Relaxed structures from a DFT study of these cases:
- W on In's site near the interface of amorphous Al2O3 on amorphous In3GaZn2O8
- W on In's site with added H near the interface of amorphous Al2O3 on amorphous In3GaZn2O8

They can include metastable forms and reference structures, such as a clean host or a free molecule. Learned potentials proposed many of the starting structures, and made any amorphous part.

A periodic cell (Al52Ga10In29O158WZn20, charge +3), relaxed in HSE06:
270
Lattice="11 0 0 0 11 0 0 0 26.1985" pbc="T T T"
O 0.32 10.037 0.207
O 7.529 9.446 0.261
In 8.232 3.518 0.37
O 5.42 7.119 0.363
In 2.564 3.722 0.618
Zn 3.601 0.321 0.734
Zn 6.904 0.218 0.757
O 9.194 5.183 0.969
Ga 5.7 5.282 0.968
O 6.029 3.232 1.094
In 3.434 7.445 1.105
O 1.304 7.696 1.141
In 9.389 9.095 1.063
O 3.842 5.198 1.395
In 0.074 5.997 1.39
Zn 0.063 2.408 1.597
O 9.194 2.254 1.671
O 3.265 9.657 1.73
O 3.299 2.023 1.889
Zn 1.329 9.709 1.948
O 1.036 3.973 2.268
O 5.847 0.145 2.4
O 9.468 7.482 2.373
O 0.868 0.793 2.56
O 8.859 10.501 2.565
In 5.364 2.147 2.715
O 6.499 5.728 2.656
Zn 8.438 5.744 2.673
O 3.945 7.251 3.148
Zn 4.084 5.14 3.387
Ga 10.326 0.101 3.481
Ga 2.346 1.545 3.461
Zn 8.877 2.724 3.493
O 0.567 6.501 3.609
O 0.242 9.445 3.63
In 4.242 9.457 3.566
O 7.161 1.981 3.913
O 9.417 4.515 3.981
Ga 10.206 7.739 4.072
In 7.246 10.724 4.097
O 4.705 3.48 4.153
O 6.116 8.963 4.187
O 3.487 0.332 4.292
In 0.626 4.437 4.302
Zn 2.314 7.09 4.266
In 6.365 6.915 4.497
O 10.036 1.5 4.594
O 2.654 5.259 4.831
O 1.762 2.572 4.891
O 8.498 7.148 4.938
O 2.907 8.687 5.218
Zn 1.156 9.497 5.389
In 6.288 2.893 5.57
O 6.812 5.004 5.634
O 8.777 10.219 5.572
O 10.782 8.126 5.882
Zn 4.313 0.521 6.019
O 6.333 0.545 5.965
In 8.915 5.035 5.992
In 3.104 3.856 6.192
O 5.184 6.969 6.238
O 0.049 4.875 6.28
In 9.119 1.098 6.44
Zn 1.138 1.584 6.518
O 4.513 2.392 6.625
O 8.079 2.997 6.748
In 8.793 8.422 6.707
O 1.154 10.652 6.893
Zn 0.32 6.601 7.034
In 3.85 8.227 7.07
Zn 5.829 5.478 7.266
O 10.574 2.011 7.509
O 9.268 6.486 7.599
O 4.353 10.26 7.585
O 2.109 2.833 7.768
O 1.718 7.776 7.887
O 7.194 8.844 7.956
In 6.437 10.826 7.95
O 4.163 4.704 8.069
Ga 0.872 9.487 8.251
O 8.326 0.632 8.382
In 4.004 2.546 8.705
In 7.749 2.818 8.813
O 5.947 1.729 9.004
O 6.768 4.953 8.973
O 10.154 9.254 8.955
In 0.374 3.045 9.058
O 4.418 7.925 9.139
Zn 8.613 5.704 9.216
O 9.427 3.949 9.668
In 6.538 8.079 9.735
In 3.931 10.034 9.737
Zn 2.143 7.519 9.823
O 1.821 9.652 9.846
O 3.341 1.01 9.928
In 4.759 5.323 9.996
In 9.329 0.137 10.099
O 6.025 10.033 10.337
O 10.913 1.374 10.354
O 1.711 3.862 10.433
O 8.445 7.236 10.51
Ga 10.078 8.155 10.501
Zn 1.592 0.525 10.624
O 0.422 6.959 10.713
O 4.554 3.356 10.752
O 7.983 1.796 10.871
Zn 5.947 1.867 11.015
O 3.132 6.341 11.014
O 5.945 6.646 11.265
Ga 2.921 2.981 11.612
O 9.722 9.64 11.616
In 9.171 3.213 11.689
In 1.317 5.384 11.868
O 3.716 9.446 11.938
Zn 7.737 6.457 12.232
O 2.179 1.434 12.286
In 4.375 7.44 12.33
Zn 5.527 10.316 12.262
O 10.874 3.626 12.595
O 5.536 1.118 12.749
O 8.016 4.633 12.74
O 2.831 4.261 12.931
O 5.967 8.742 13.319
Ga 10.253 9.86 13.377
O 10.309 0.733 13.577
Ga 1.031 1.496 13.676
In 2.594 9.485 13.689
O 0.543 5.797 13.816
O 8.15 7.618 13.789
O 0.591 8.639 13.807
O 3.288 7.487 14.003
Al 10.97 4.197 14.24
Ga 6.014 1.833 14.342
O 5.696 3.692 14.265
Al 7.472 4.103 14.337
O 7.84 2.329 14.444
Zn 3.886 4.342 14.462
O 1.68 0.047 14.611
O 0.98 2.889 14.842
Al 0.644 7.175 14.848
W 7.12 8.753 14.765
O 9.112 9.746 14.859
O 6.633 10.486 15.064
O 9.565 4.389 15.29
In 9.237 1.113 15.399
O 7.303 5.5 15.468
O 10.148 7.259 15.837
O 5.89 7.747 15.807
O 3.13 9.311 15.764
O 4.126 5.838 15.907
Al 3.481 7.565 15.864
Al 8.973 5.933 16.014
O 5.354 1.53 16.07
O 1.839 6.775 16.081
O 3.088 3.564 16.289
Al 1.952 10.517 16.329
Al 5.8 5.778 16.437
Al 9.765 8.936 16.369
Al 1.295 2.628 16.632
O 8.042 8.488 16.651
O 10.495 2.054 16.799
Al 2.371 5.189 16.752
Al 6.294 0.222 16.881
O 2.154 1.141 16.925
O 0.311 9.721 16.876
O 8.102 0.34 16.956
Al 4.564 2.842 17.042
O 0.714 4.339 17.049
Al 9.877 3.69 17.298
O 5.747 4.153 17.287
O 5.537 9.75 17.484
O 8.163 2.961 17.633
O 8.951 5.263 17.637
Al 6.549 8.225 17.593
O 3.854 7.69 17.834
O 6.602 6.406 17.948
Al 7.329 4.45 18.084
O 2.592 10.208 18.183
Al 8.066 1.398 18.369
Al 4.079 9.345 18.369
O 4.098 2.097 18.531
O 2.579 5.327 18.49
O 6.391 0.961 18.669
Al 0.857 9.604 18.663
Al 2.53 1.116 18.779
O 1.438 2.596 18.773
O 10.217 3.518 19.14
Al 1.136 4.384 19.129
Al 2.795 6.953 19.083
O 1.379 7.992 19.186
O 10.169 9.094 19.223
O 6.822 8.442 19.314
O 0.795 0.233 19.496
O 9.311 0.94 19.489
Al 10.886 1.882 19.506
O 0.08 5.767 19.466
Al 7.224 6.728 19.735
O 7.52 4.712 19.834
Al 5.088 1.519 19.915
Al 9.464 5.044 19.915
Al 10.674 7.438 19.915
O 8.937 6.801 20.031
O 4.497 9.366 20.107
Al 9.434 10.324 20.242
O 3.366 0.793 20.422
Al 6.274 9.694 20.477
O 3.499 6.726 20.689
O 5.917 2.808 20.944
O 1.828 4.278 20.911
O 5.982 6.298 20.921
O 7.943 10.045 21.02
O 5.778 0.351 21.158
O 0.42 1.902 21.238
Al 6.163 4.555 21.309
Al 0.886 0.189 21.428
Al 3.649 10.286 21.441
O 1.926 9.766 21.463
O 9.838 4.632 21.606
O 0.104 7.426 21.636
Al 2.908 5.427 21.703
O 10.341 10.418 21.72
Al 4.899 7.431 21.791
O 6.148 8.732 22.049
Al 1.323 3.074 22.094
Al 6.56 1.632 22.235
O 4.343 4.52 22.262
Al 1.631 8.143 22.391
Al 0.069 5.754 22.515
O 3.535 8.431 22.593
O 8.182 2.301 22.673
Al 7.578 9.559 22.676
O 7.172 4.819 22.815
O 1.852 6.303 22.81
O 2.698 2.367 22.993
Al 8.83 4.118 22.974
O 3.998 10.937 23.164
O 0.609 4.046 23.328
O 0.98 0.375 23.373
Al 10.438 10.006 23.418
O 7.03 0.076 23.499
Al 4.117 3.275 23.479
O 8.977 8.896 23.496
O 5.551 2.249 23.637
O 5.062 6.71 23.569
O 9.746 5.864 23.74
Al 2.619 0.786 23.803
O 0.71 8.799 23.866
Al 6.478 5.807 24.123
Al 8.573 1.544 24.245
Al 4.081 8.055 24.225
Al 5.4 10.903 24.274
Al 9.201 7.359 24.415
O 9.831 0.329 24.562
O 9.347 3.34 24.602
O 7.476 7.134 24.784
O 5.339 9.193 24.809
Al 0.078 3.801 24.962
O 3.987 3.348 25.257
O 2.769 8.007 25.346
Al 0.529 0.563 25.352
O 2.347 0.497 25.479
Al 5.677 2.591 25.544
O 6.434 4.646 25.457
O 7.44 1.804 25.603
Al 0.965 8.382 25.621
O 5.176 0.777 25.814
O 0.508 2.289 25.843
O 10.216 7.738 25.794
Al 6.495 8.246 25.774
O 0.997 4.912 25.969

A periodic cell (Al52Ga10In29O158WZn20, charge +3), relaxed in HSE06:
270
Lattice="11 0 0 0 11 0 0 0 26.1985" pbc="T T T"
O 0.323 10.037 0.214
O 7.533 9.446 0.267
In 8.237 3.516 0.377
O 5.424 7.119 0.37
In 2.568 3.722 0.624
Zn 3.605 0.32 0.74
Zn 6.907 0.218 0.762
O 9.198 5.182 0.974
Ga 5.705 5.281 0.974
O 6.033 3.232 1.1
In 3.438 7.444 1.111
O 1.308 7.695 1.147
In 9.394 9.095 1.069
O 3.846 5.198 1.401
In 0.077 5.997 1.395
Zn 0.067 2.406 1.603
O 9.198 2.252 1.677
O 3.269 9.656 1.736
O 3.303 2.022 1.896
Zn 1.333 9.709 1.954
O 1.041 3.972 2.274
O 5.852 0.144 2.405
O 9.473 7.481 2.379
O 0.873 0.792 2.567
O 8.864 10.499 2.573
In 5.369 2.145 2.721
O 6.503 5.727 2.662
Zn 8.442 5.743 2.679
O 3.95 7.25 3.154
Zn 4.088 5.139 3.393
Ga 10.33 0.1 3.489
Ga 2.351 1.544 3.467
Zn 8.882 2.723 3.499
O 0.571 6.5 3.615
O 0.247 9.444 3.637
In 4.247 9.456 3.571
O 7.166 1.98 3.919
O 9.421 4.514 3.987
Ga 10.21 7.738 4.078
In 7.25 10.723 4.103
O 4.709 3.479 4.159
O 6.12 8.962 4.195
O 3.493 0.331 4.298
In 0.63 4.435 4.308
Zn 2.319 7.088 4.271
In 6.37 6.914 4.502
O 10.041 1.5 4.601
O 2.659 5.258 4.837
O 1.767 2.571 4.897
O 8.502 7.147 4.944
O 2.911 8.685 5.224
Zn 1.161 9.496 5.396
In 6.293 2.892 5.576
O 6.817 5.003 5.64
O 8.782 10.218 5.578
O 10.787 8.125 5.888
Zn 4.318 0.519 6.026
O 6.338 0.545 5.972
In 8.92 5.034 5.998
In 3.109 3.854 6.197
O 5.188 6.967 6.244
O 0.053 4.873 6.287
In 9.123 1.098 6.446
Zn 1.143 1.582 6.524
O 4.518 2.391 6.632
In 8.798 8.421 6.712
O 8.084 2.997 6.755
O 1.163 10.65 6.899
Zn 0.325 6.6 7.04
In 3.855 8.226 7.075
Zn 5.834 5.477 7.271
O 10.579 2.006 7.517
O 9.273 6.485 7.605
O 4.358 10.257 7.591
O 2.113 2.833 7.774
O 1.722 7.774 7.893
O 7.199 8.842 7.962
In 6.441 10.825 7.957
O 4.168 4.702 8.074
Ga 0.877 9.486 8.257
O 8.329 0.632 8.389
In 4.008 2.545 8.711
In 7.753 2.818 8.82
O 5.95 1.728 9.011
O 6.772 4.953 8.98
O 10.159 9.254 8.961
In 0.378 3.044 9.064
O 4.423 7.922 9.144
Zn 8.618 5.704 9.222
O 9.431 3.948 9.674
In 6.543 8.077 9.74
In 3.935 10.033 9.743
Zn 2.146 7.519 9.829
O 3.346 1.008 9.933
O 1.825 9.65 9.852
In 4.762 5.324 10.001
In 9.336 0.138 10.104
O 6.029 10.031 10.342
O 10.918 1.374 10.361
O 1.714 3.862 10.439
O 8.45 7.235 10.516
Ga 10.081 8.155 10.507
Zn 1.597 0.526 10.63
O 0.425 6.959 10.72
O 4.557 3.357 10.757
O 7.987 1.795 10.877
Zn 5.951 1.868 11.022
O 3.135 6.342 11.02
O 5.949 6.645 11.271
Ga 2.924 2.982 11.618
O 9.726 9.64 11.622
In 9.175 3.213 11.695
In 1.32 5.384 11.874
O 3.721 9.446 11.944
Zn 7.741 6.457 12.239
O 2.183 1.434 12.292
In 4.38 7.44 12.336
Zn 5.531 10.316 12.267
O 10.878 3.624 12.602
O 8.02 4.633 12.745
O 5.541 1.117 12.756
O 2.835 4.262 12.938
O 5.973 8.742 13.325
Ga 10.256 9.859 13.383
O 10.313 0.732 13.584
Ga 1.035 1.496 13.681
In 2.598 9.485 13.694
O 0.546 5.796 13.823
O 8.155 7.618 13.796
O 0.595 8.638 13.813
O 3.293 7.487 14.008
Al 10.974 4.196 14.247
Ga 6.018 1.834 14.348
O 5.7 3.692 14.271
Al 7.477 4.103 14.344
O 7.844 2.329 14.45
Zn 3.891 4.343 14.468
O 1.683 0.046 14.616
O 0.983 2.888 14.848
W 7.125 8.753 14.772
Al 0.648 7.175 14.855
O 9.116 9.745 14.866
O 6.637 10.485 15.072
O 9.568 4.388 15.296
In 9.241 1.112 15.405
O 7.307 5.5 15.474
O 10.152 7.258 15.844
O 5.894 7.747 15.813
O 3.134 9.311 15.769
O 4.13 5.838 15.913
Al 3.485 7.565 15.87
Al 8.976 5.933 16.02
O 5.358 1.53 16.076
O 1.844 6.774 16.086
O 3.092 3.564 16.295
Al 1.956 10.517 16.334
Al 5.804 5.778 16.443
Al 9.769 8.935 16.375
Al 1.298 2.627 16.638
O 8.046 8.488 16.658
O 10.499 2.054 16.805
Al 2.374 5.189 16.758
Al 6.297 0.222 16.888
O 2.158 1.14 16.931
O 0.315 9.72 16.882
O 8.106 0.34 16.962
Al 4.568 2.843 17.048
O 0.718 4.339 17.054
Al 9.881 3.69 17.305
O 5.751 4.153 17.293
O 5.541 9.749 17.491
O 8.167 2.961 17.64
O 8.955 5.263 17.643
Al 6.553 8.225 17.6
O 3.858 7.69 17.84
O 6.606 6.406 17.954
Al 7.332 4.45 18.091
O 2.596 10.208 18.189
Al 8.07 1.398 18.375
Al 4.083 9.344 18.376
O 4.102 2.097 18.537
O 2.583 5.327 18.496
O 6.395 0.96 18.676
Al 0.861 9.604 18.669
Al 2.534 1.116 18.784
O 1.442 2.596 18.778
O 10.221 3.518 19.147
Al 1.14 4.384 19.136
Al 2.799 6.953 19.089
O 1.383 7.992 19.192
O 10.173 9.094 19.229
O 6.826 8.442 19.32
O 0.799 0.233 19.502
O 9.315 0.94 19.496
Al 10.89 1.881 19.512
O 0.084 5.767 19.472
Al 7.228 6.727 19.742
O 7.524 4.712 19.84
Al 5.092 1.519 19.92
Al 9.468 5.044 19.922
Al 10.678 7.438 19.922
O 8.941 6.801 20.037
O 4.501 9.366 20.113
Al 9.438 10.324 20.248
O 3.37 0.793 20.427
Al 6.278 9.693 20.484
O 3.503 6.726 20.695
O 5.921 2.808 20.949
O 1.832 4.278 20.917
O 5.986 6.298 20.928
O 7.947 10.046 21.026
O 5.78 0.351 21.165
O 0.425 1.902 21.244
Al 6.167 4.554 21.315
Al 0.89 0.189 21.434
Al 3.655 10.288 21.447
O 1.931 9.767 21.47
O 9.842 4.632 21.612
O 0.109 7.426 21.642
Al 2.912 5.427 21.709
O 10.346 10.417 21.725
Al 4.903 7.431 21.797
Al 1.327 3.074 22.1
O 6.152 8.731 22.055
Al 6.564 1.632 22.241
O 4.346 4.519 22.267
Al 1.636 8.143 22.398
Al 0.073 5.753 22.522
O 3.539 8.429 22.6
O 8.186 2.3 22.678
Al 7.582 9.559 22.682
O 7.177 4.819 22.821
O 1.856 6.302 22.816
O 2.702 2.367 22.999
Al 8.834 4.117 22.981
O 4.002 10.936 23.17
O 0.613 4.046 23.334
O 0.984 0.374 23.38
Al 10.443 10.005 23.424
O 7.034 0.076 23.506
Al 4.12 3.275 23.485
O 8.981 8.896 23.502
O 5.556 2.25 23.642
O 5.066 6.709 23.575
O 9.75 5.863 23.746
Al 2.623 0.786 23.809
O 0.715 8.798 23.872
Al 6.482 5.806 24.129
Al 4.085 8.054 24.232
Al 8.576 1.542 24.25
Al 5.404 10.902 24.28
Al 9.205 7.358 24.421
O 9.834 0.328 24.567
O 9.351 3.338 24.608
O 7.48 7.133 24.79
O 5.343 9.192 24.816
Al 0.081 3.8 24.968
O 3.991 3.347 25.263
Al 0.532 0.562 25.357
O 2.774 8.006 25.353
O 2.351 0.496 25.485
Al 5.681 2.592 25.549
O 6.438 4.645 25.463
O 7.444 1.803 25.609
Al 0.969 8.381 25.627
O 5.179 0.777 25.819
O 0.512 2.288 25.849
O 10.221 7.737 25.8
Al 6.5 8.245 25.781
O 1 4.912 25.975

A periodic cell (Al52Ga10In29O158WZn20, charge +2, net moment 1 μB), relaxed in HSE06:
270
Lattice="11 0 0 0 11 0 0 0 26.1985" pbc="T T T"
O 7.538 9.464 0.242
O 0.329 10.053 0.205
In 8.246 3.524 0.39
In 2.581 3.748 0.645
O 5.53 7.168 0.594
Zn 6.929 0.224 0.796
Zn 3.603 0.333 0.766
O 9.249 5.167 1.011
Ga 5.737 5.288 1.032
O 5.995 3.197 1.135
In 3.473 7.462 1.094
O 1.325 7.709 1.143
In 9.39 9.101 1.056
O 3.866 5.217 1.413
In 0.103 6.014 1.399
Zn 0.062 2.432 1.603
O 9.194 2.255 1.697
O 3.269 9.666 1.742
O 3.3 2.033 1.915
Zn 1.333 9.706 1.947
O 1.056 3.981 2.278
O 5.848 0.133 2.426
O 9.463 7.499 2.38
O 0.864 0.799 2.556
O 8.852 10.505 2.562
O 6.529 5.659 2.737
Zn 8.467 5.743 2.695
In 5.348 2.135 2.758
O 3.937 7.26 3.16
Zn 4.09 5.159 3.404
Ga 10.324 0.105 3.47
Ga 2.338 1.539 3.464
Zn 8.873 2.724 3.516
O 0.562 6.509 3.612
O 0.241 9.452 3.63
In 4.255 9.451 3.569
O 7.157 1.977 3.929
O 9.434 4.505 4.005
Ga 10.201 7.749 4.08
In 7.25 10.712 4.115
O 4.695 3.495 4.191
O 6.122 8.951 4.212
O 3.496 0.336 4.291
In 0.631 4.443 4.312
Zn 2.31 7.101 4.265
In 6.383 6.905 4.52
O 10.035 1.488 4.599
O 2.647 5.27 4.837
O 1.76 2.572 4.885
O 8.509 7.143 4.954
O 2.91 8.695 5.223
Zn 1.157 9.499 5.386
In 6.302 2.891 5.589
O 8.786 10.197 5.576
O 6.831 4.998 5.657
O 10.791 8.124 5.885
Zn 4.325 0.505 6.019
O 6.345 0.527 5.973
In 8.93 5.022 6.013
In 3.132 3.84 6.158
O 5.179 6.957 6.249
O 0.061 4.869 6.295
In 9.129 1.074 6.447
Zn 1.142 1.582 6.51
O 4.525 2.374 6.621
O 8.099 2.978 6.741
In 8.807 8.414 6.734
O 1.143 10.653 6.888
Zn 0.331 6.598 7.038
In 3.852 8.231 7.073
Zn 5.842 5.474 7.276
O 10.58 2.009 7.5
O 9.283 6.478 7.609
O 4.346 10.264 7.583
O 2.118 2.835 7.739
O 1.719 7.778 7.879
O 7.179 8.818 7.952
In 6.438 10.81 7.964
O 4.173 4.692 8.057
Ga 0.863 9.483 8.244
O 8.336 0.609 8.382
In 4.001 2.539 8.687
In 7.762 2.811 8.805
O 6.797 4.901 8.95
O 10.145 9.235 8.941
O 5.951 1.723 8.973
In 0.386 3.048 9.04
O 4.388 7.954 9.147
Zn 8.62 5.695 9.224
O 9.443 3.936 9.655
In 6.52 8.092 9.748
In 3.917 10.048 9.745
Zn 2.144 7.517 9.809
O 1.803 9.658 9.837
O 3.32 1.023 9.917
In 4.765 5.282 9.984
In 9.338 0.128 10.109
O 10.914 1.384 10.338
O 6.019 10.064 10.305
O 1.742 3.841 10.405
O 8.445 7.244 10.496
Ga 10.085 8.152 10.511
Zn 1.579 0.52 10.628
O 4.573 3.329 10.734
O 0.423 6.943 10.694
O 7.99 1.769 10.852
Zn 5.956 1.819 10.967
O 3.119 6.313 10.984
O 5.931 6.594 11.184
Ga 2.939 2.952 11.584
O 9.766 9.646 11.617
In 9.19 3.17 11.674
In 1.317 5.362 11.85
O 3.683 9.467 11.916
Zn 7.718 6.418 12.172
O 2.2 1.417 12.287
In 4.343 7.43 12.274
Zn 5.555 10.284 12.294
O 10.885 3.704 12.531
O 5.52 1.117 12.706
O 7.973 4.593 12.656
O 2.847 4.232 12.904
O 5.932 8.585 13.093
O 10.287 0.843 13.405
Ga 10.34 9.936 13.375
Ga 1.013 1.505 13.638
O 8.238 7.587 13.737
In 2.588 9.47 13.672
O 0.608 5.782 13.835
O 0.613 8.605 13.75
O 3.294 7.465 13.992
Ga 6.009 1.934 14.238
Al 10.934 4.216 14.2
O 5.73 3.762 14.259
Al 7.57 4.152 14.33
O 7.834 2.335 14.431
Zn 3.903 4.391 14.417
O 1.564 0.006 14.584
W 7 8.477 14.674
O 0.916 2.889 14.812
Al 0.674 7.178 14.841
O 9.387 9.956 14.945
O 6.586 10.283 14.879
O 9.422 4.454 15.077
In 9.22 1.066 15.351
O 7.256 5.594 15.431
O 3.123 9.323 15.74
O 10.162 7.246 15.823
Al 3.544 7.561 15.84
O 4.067 5.761 15.916
O 5.682 7.661 15.883
O 5.345 1.485 15.959
Al 8.95 5.944 15.981
O 1.855 6.795 16.095
O 3.049 3.505 16.279
Al 9.766 8.929 16.328
Al 1.905 10.492 16.305
Al 5.76 5.781 16.446
Al 6.25 0.026 16.466
Al 1.247 2.623 16.594
O 8.019 8.435 16.564
Al 2.345 5.161 16.7
O 10.421 2.056 16.766
O 7.915 0.383 16.907
O 2.091 1.121 16.902
O 0.325 9.684 16.912
Al 4.564 2.804 16.97
O 0.647 4.319 17.013
O 5.739 4.13 17.264
Al 9.811 3.602 17.426
O 5.518 9.761 17.432
O 8.899 5.171 17.569
Al 6.551 8.222 17.563
O 8.075 2.886 17.848
O 3.832 7.701 17.827
O 6.59 6.399 17.978
Al 7.279 4.435 18.142
O 2.607 10.225 18.195
Al 7.944 1.254 18.435
O 2.534 5.3 18.441
Al 4.081 9.348 18.354
O 4.21 1.989 18.46
Al 2.543 1.108 18.738
Al 0.84 9.618 18.666
O 1.444 2.59 18.763
Al 2.704 6.945 18.973
O 6.46 0.603 19.146
Al 1.116 4.379 19.133
O 10.231 3.51 19.204
O 1.333 8.002 19.157
O 6.846 8.518 19.283
O 10.153 9.107 19.254
O 9.352 0.905 19.424
O 0.822 0.223 19.529
Al 10.908 1.858 19.54
O 0.05 5.769 19.456
Al 7.214 6.783 19.745
O 7.5 4.767 19.881
Al 10.667 7.452 19.918
Al 5.069 1.539 19.987
Al 9.445 5.059 19.969
O 8.931 6.821 20.035
O 4.522 9.346 20.131
Al 6.365 9.979 20.315
Al 9.475 10.351 20.277
O 3.344 0.875 20.411
O 3.432 6.775 20.557
O 1.843 4.314 20.907
O 5.918 6.389 20.898
O 5.913 2.836 20.97
O 7.963 10.224 21.069
O 0.469 1.909 21.259
Al 4.819 7.765 21.322
O 5.561 0.367 21.376
Al 6.108 4.633 21.355
Al 0.96 0.196 21.468
O 2.065 9.821 21.533
Al 3.782 10.469 21.49
O 9.834 4.647 21.638
O 0.139 7.444 21.627
Al 2.935 5.505 21.666
O 10.419 10.407 21.729
O 6.158 8.806 21.954
Al 1.365 3.105 22.103
O 4.347 4.569 22.22
Al 6.506 1.676 22.318
Al 1.681 8.167 22.396
Al 0.094 5.771 22.535
O 3.607 8.293 22.58
O 8.159 2.304 22.697
Al 7.538 9.592 22.663
O 7.166 4.857 22.839
O 1.87 6.317 22.805
O 2.745 2.418 23.02
Al 8.809 4.114 22.985
O 0.626 4.061 23.335
O 3.964 10.922 23.286
O 1.004 0.42 23.419
Al 10.433 10.005 23.429
Al 4.128 3.392 23.526
O 8.959 8.912 23.467
O 6.999 0.092 23.552
O 5.567 2.378 23.689
O 9.784 5.893 23.761
Al 2.632 0.856 23.878
O 0.724 8.813 23.86
O 4.983 6.454 24.045
Al 6.523 5.772 24.233
Al 4.111 7.913 24.213
Al 8.554 1.536 24.267
Al 5.391 10.809 24.341
Al 9.216 7.387 24.412
O 9.822 0.328 24.559
O 9.337 3.359 24.603
O 7.52 7.127 24.831
O 5.353 9.105 24.805
Al 0.07 3.829 24.967
O 4 3.381 25.305
O 2.787 8.039 25.346
Al 0.518 0.589 25.359
O 2.332 0.589 25.548
O 7.448 1.792 25.643
Al 5.675 2.573 25.589
O 6.577 4.63 25.582
Al 0.99 8.401 25.62
O 5.176 0.757 25.83
O 0.452 2.311 25.849
O 10.235 7.769 25.788
Al 6.51 8.215 25.811
O 1.015 4.923 25.975
